Relaxed surfaces of BeZnGeSiAs4 (I-4)

Miller indices refer to the conventional cell with roughly a = 5.5 Å, c = 10.9 Å. A slab's termination, or an adsorbate's site, needn't be the most stable one. Unless it was free, the lattice is the bulk crystal's, which may come from another functional.

A (100) slab with CO added as an adsorbate (As12Be3CGe3OSi3Zn3), relaxed in r2SCAN with the first 14 atoms held:
26
Lattice="5.4998 0 0 0 10.9138 0 0 0 22.1008" pbc="T T F"
As 3.802 0.6 5.569
As 1.804 10.002 5.684
Zn 3.173 2.266 7.13
Be 5.395 10.857 7.092
Ge 4.964 6.178 7.231
Si 2.478 8.594 7.312
As 1.212 1.403 8.33
As 1.581 6.63 8.294
As 4.12 4.144 8.424
As 4.257 9.505 8.491
Ge 2.75 0.076 9.8
Si 0 2.808 9.8
Be 2.75 5.31 9.8
Zn 0 7.886 9.8
As 1.236 9.469 11.069
As 1.355 4.174 11.192
As 3.961 6.656 11.192
As 4.307 1.391 11.271
Zn 2.415 2.395 12.405
Si 2.72 8.27 12.397
Be 0.108 10.788 12.501
Ge 5.481 5.534 12.788
C 1.547 6.985 13.536
As 3.71 9.942 13.715
As 1.828 0.571 13.809
O 1.751 6.924 14.693
